Relaxed crystal structures

GaRuO4 (P21/c), relaxed in r2SCAN+rVV10:
{"group": "P2_1/c", "cell": {"a": 5.447, "b": 4.517, "c": 5.443, "beta": 113.28}, "sites": [["Ga", "2a", 0, 0, 0], ["Ru", "2d", 0.5, 0, 0.5], ["O", "4e", 0.1588, 0.1946, 0.3533], ["O", "4e", 0.3495, 0.7027, 0.6599]]}

KGa2RuO6 (Cmcm), relaxed in r2SCAN+rVV10:
{"group": "Cmcm", "cell": {"a": 8.901, "b": 5.117, "c": 12.686}, "sites": [["Ru", "4a", 0, 0, 0], ["Ga", "8e", 0.332, 0, 0], ["O", "8f", 0, 0.3291, 0.0787], ["O", "16h", 0.1638, 0.8344, 0.079], ["K", "4c", 0, 0.657, 0.25]]}

CsGa2RuO6 (Cmcm), relaxed in r2SCAN+rVV10:
{"group": "Cmcm", "cell": {"a": 8.903, "b": 5.131, "c": 14.122}, "sites": [["Ru", "4a", 0, 0, 0], ["Ga", "8e", 0.3324, 0, 0], ["O", "8f", 0, 0.3282, 0.0704], ["O", "16h", 0.1643, 0.8352, 0.0709], ["Cs", "4c", 0, 0.6556, 0.25]]}

CsGaRhRuO6 (C2221), relaxed in r2SCAN+rVV10:
{"group": "C222_1", "cell": {"a": 8.848, "b": 5.227, "c": 14.055}, "sites": [["Ru", "4a", -0.0308, 0, 0], ["Ga", "4a", 0.3058, 0, 0], ["Rh", "4a", 0.6435, 0, 0], ["O", "8c", 0.9703, 0.3248, 0.0708], ["O", "8c", 0.1392, 0.8413, 0.0709], ["O", "8c", 0.8117, 0.827, 0.0755], ["Cs", "4b", 0, 0.6324, 0.25]]}

CsCoGaRuO6 (C2221), relaxed in r2SCAN+rVV10:
{"group": "C222_1", "cell": {"a": 8.74, "b": 5.064, "c": 14.076}, "sites": [["Ru", "4a", -0.0091, 0, 0], ["Ga", "4a", 0.324, 0, 0], ["Co", "4a", 0.6592, 0, 0], ["O", "8c", -0.0034, 0.3339, 0.0698], ["O", "8c", 0.1569, 0.8252, 0.0702], ["O", "8c", 0.8223, 0.8401, 0.0712], ["Cs", "4b", 0, 0.6473, 0.25]]}

Li2Ru4Ga3 (I4/mmm), relaxed in r2SCAN+rVV10:
{"group": "I4/mmm", "cell": {"a": 2.966, "c": 28.06}, "sites": [["Ga", "2a", 0, 0, 0], ["Ga", "4e", 0, 0, 0.107], ["Ru", "4e", 0, 0, 0.4467], ["Ru", "4e", 0, 0, 0.3397], ["Li", "4e", 0, 0, 0.2189]]}

La4RuGaTe2 (R-3m), relaxed in r2SCAN:
{"group": "R-3m", "cell": {"a": 4.327, "c": 46.8}, "sites": [["Ru", "3a", 0, 0, 0], ["Ga", "3b", 0, 0, 0.5], ["La", "6c", 0, 0, 0.1248], ["La", "6c", 0, 0, 0.3657], ["Te", "6c", 0, 0, 0.2526]]}

Li2Ru4Ga2Al3 (I4/mmm), relaxed in r2SCAN+rVV10:
{"group": "I4/mmm", "cell": {"a": 3.006, "c": 33.7}, "sites": [["Al", "2a", 0, 0, 0], ["Al", "4e", 0, 0, 0.0869], ["Ru", "4e", 0, 0, 0.4565], ["Ru", "4e", 0, 0, 0.3684], ["Ga", "4e", 0, 0, 0.1732], ["Li", "4e", 0, 0, 0.2784]]}

KRu4Ga2As2 (I4/mmm), relaxed in r2SCAN+rVV10:
{"group": "I4/mmm", "cell": {"a": 4.152, "c": 18.238}, "sites": [["K", "2a", 0, 0, 0], ["As", "4e", 0, 0, 0.4054], ["Ru", "8g", 0, 0.5, 0.1652], ["Ga", "4e", 0, 0, 0.241]]}

NaRu4Ga2Al3 (P4/mmm), relaxed in r2SCAN+rVV10:
{"group": "P4/mmm", "cell": {"a": 3.02, "c": 16.017}, "sites": [["Na", "1a", 0, 0, 0], ["Ru", "2g", 0, 0, 0.2234], ["Ru", "2g", 0, 0, 0.4087], ["Ga", "2h", 0.5, 0.5, 0.1391], ["Al", "1d", 0.5, 0.5, 0.5], ["Al", "2h", 0.5, 0.5, 0.3184]]}

KRu4Ga2Al3 (P4/nmm), relaxed in r2SCAN+rVV10:
{"group": "P4/nmm", "origin": 1, "cell": {"a": 4.257, "c": 20.988}, "sites": [["Al", "2a", 0, 0, 0], ["Al", "4f", 0, 0, 0.1389], ["Ga", "4f", 0, 0, 0.2744], ["Ru", "2c", 0, 0.5, 0.0701], ["Ru", "2c", 0, 0.5, 0.9302], ["Ru", "2c", 0, 0.5, 0.2142], ["Ru", "2c", 0, 0.5, 0.7888], ["K", "2c", 0, 0.5, 0.41]]}

Li4Ru6Ga2Al5 (I4/mmm), relaxed in r2SCAN+rVV10:
{"group": "I4/mmm", "cell": {"a": 2.99, "c": 55.556}, "sites": [["Al", "2a", 0, 0, 0], ["Al", "4e", 0, 0, 0.0534], ["Al", "4e", 0, 0, 0.1064], ["Ru", "4e", 0, 0, 0.4733], ["Ru", "4e", 0, 0, 0.4201], ["Ru", "4e", 0, 0, 0.3664], ["Ga", "4e", 0, 0, 0.1592], ["Li", "4e", 0, 0, 0.3109], ["Li", "4e", 0, 0, 0.2289]]}

Li4Ru6Ga2Al5 (I4/mmm), relaxed in r2SCAN:
{"group": "I4/mmm", "cell": {"a": 2.998, "c": 55.716}, "sites": [["Al", "2a", 0, 0, 0], ["Al", "4e", 0, 0, 0.0533], ["Al", "4e", 0, 0, 0.1063], ["Ru", "4e", 0, 0, 0.4733], ["Ru", "4e", 0, 0, 0.4202], ["Ru", "4e", 0, 0, 0.3665], ["Ga", "4e", 0, 0, 0.1589], ["Li", "4e", 0, 0, 0.3111], ["Li", "4e", 0, 0, 0.2289]]}

Na2Li2Ru7Ga2Al6 (I4/mmm), relaxed in r2SCAN+rVV10:
{"group": "I4/mmm", "cell": {"a": 3.007, "c": 64.574}, "sites": [["Ru", "2a", 0, 0, 0], ["Ru", "4e", 0, 0, 0.0457], ["Ru", "4e", 0, 0, 0.0912], ["Ru", "4e", 0, 0, 0.1372], ["Al", "4e", 0, 0, 0.4772], ["Al", "4e", 0, 0, 0.4315], ["Al", "4e", 0, 0, 0.3862], ["Ga", "4e", 0, 0, 0.3413], ["Li", "4e", 0, 0, 0.1846], ["Na", "4e", 0, 0, 0.2742]]}

Na2Li2Ru7Ga2Al6 (P4/nmm), no spin, relaxed in r2SCAN+rVV10:
{"group": "P4/nmm", "origin": 1, "cell": {"a": 4.224, "c": 35.479}, "sites": [["Ru", "2a", 0, 0, 0], ["Ru", "4f", 0, 0, 0.0837], ["Ru", "4f", 0, 0, 0.1669], ["Ru", "4f", 0, 0, 0.2512], ["Li", "4f", 0, 0, 0.3388], ["Al", "2c", 0, 0.5, 0.0418], ["Al", "2c", 0, 0.5, 0.9582], ["Al", "2c", 0, 0.5, 0.1254], ["Al", "2c", 0, 0.5, 0.8746], ["Al", "2c", 0, 0.5, 0.2086], ["Al", "2c", 0, 0.5, 0.7915], ["Ga", "2c", 0, 0.5, 0.2917], ["Ga", "2c", 0, 0.5, 0.7093], ["Na", "2c", 0, 0.5, 0.41], ["Na", "2c", 0, 0.5, 0.5292]]}

Na2Li2Ru7Ga2Al6 (P4/nmm), relaxed in r2SCAN+rVV10:
{"group": "P4/nmm", "origin": 1, "cell": {"a": 4.225, "c": 35.379}, "sites": [["Ru", "2a", 0, 0, 0], ["Ru", "4f", 0, 0, 0.084], ["Ru", "4f", 0, 0, 0.1674], ["Ru", "4f", 0, 0, 0.2519], ["Li", "4f", 0, 0, 0.3397], ["Al", "2c", 0, 0.5, 0.0419], ["Al", "2c", 0, 0.5, 0.9581], ["Al", "2c", 0, 0.5, 0.1258], ["Al", "2c", 0, 0.5, 0.8742], ["Al", "2c", 0, 0.5, 0.2092], ["Al", "2c", 0, 0.5, 0.791], ["Ga", "2c", 0, 0.5, 0.2926], ["Ga", "2c", 0, 0.5, 0.7086], ["Na", "2c", 0, 0.5, 0.4107], ["Na", "2c", 0, 0.5, 0.5291]]}

Na2Li2Ru7Ga2Al6 (Cmcm), relaxed in r2SCAN+rVV10:
{"group": "Cmcm", "cell": {"a": 4.232, "b": 138.305, "c": 4.229}, "sites": [["Li", "4c", 0, 0.007, 0.25], ["Li", "4c", 0, 0.493, 0.25], ["Li", "4c", 0, 0.1801, 0.25], ["Li", "4c", 0, 0.3199, 0.25], ["Ru", "4c", 0, 0.029, 0.25], ["Ru", "4c", 0, 0.471, 0.25], ["Ru", "4c", 0, 0.0506, 0.25], ["Ru", "4c", 0, 0.4494, 0.25], ["Ru", "4c", 0, 0.0719, 0.25], ["Ru", "4c", 0, 0.4281, 0.25], ["Ru", "4c", 0, 0.0934, 0.25], ["Ru", "4c", 0, 0.4066, 0.25], ["Ru", "4c", 0, 0.1148, 0.25], ["Ru", "4c", 0, 0.3852, 0.25], ["Ru", "4c", 0, 0.1361, 0.25], ["Ru", "4c", 0, 0.3639, 0.25], ["Ru", "4c", 0, 0.1577, 0.25], ["Ru", "4c", 0, 0.3423, 0.25], ["Ga", "4c", 0, 0.9812, 0.25], ["Ga", "4c", 0, 0.5188, 0.25], ["Ga", "4c", 0, 0.832, 0.25], ["Ga", "4c", 0, 0.6678, 0.25], ["Al", "4c", 0, 0.96, 0.25], ["Al", "4c", 0, 0.54, 0.25], ["Al", "4c", 0, 0.9388, 0.25], ["Al", "4c", 0, 0.5612, 0.25], ["Al", "4c", 0, 0.9174, 0.25], ["Al", "4c", 0, 0.5826, 0.25], ["Al", "4c", 0, 0.8959, 0.25], ["Al", "4c", 0, 0.6041, 0.25], ["Al", "4c", 0, 0.8745, 0.25], ["Al", "4c", 0, 0.6255, 0.25], ["Al", "4c", 0, 0.8532, 0.25], ["Al", "4c", 0, 0.6467, 0.25], ["Na", "4c", 0, 0.802, 0.25], ["Na", "4c", 0, 0.7127, 0.25], ["Na", "4c", 0, 0.7724, 0.25], ["Na", "4c", 0, 0.7427, 0.25]]}
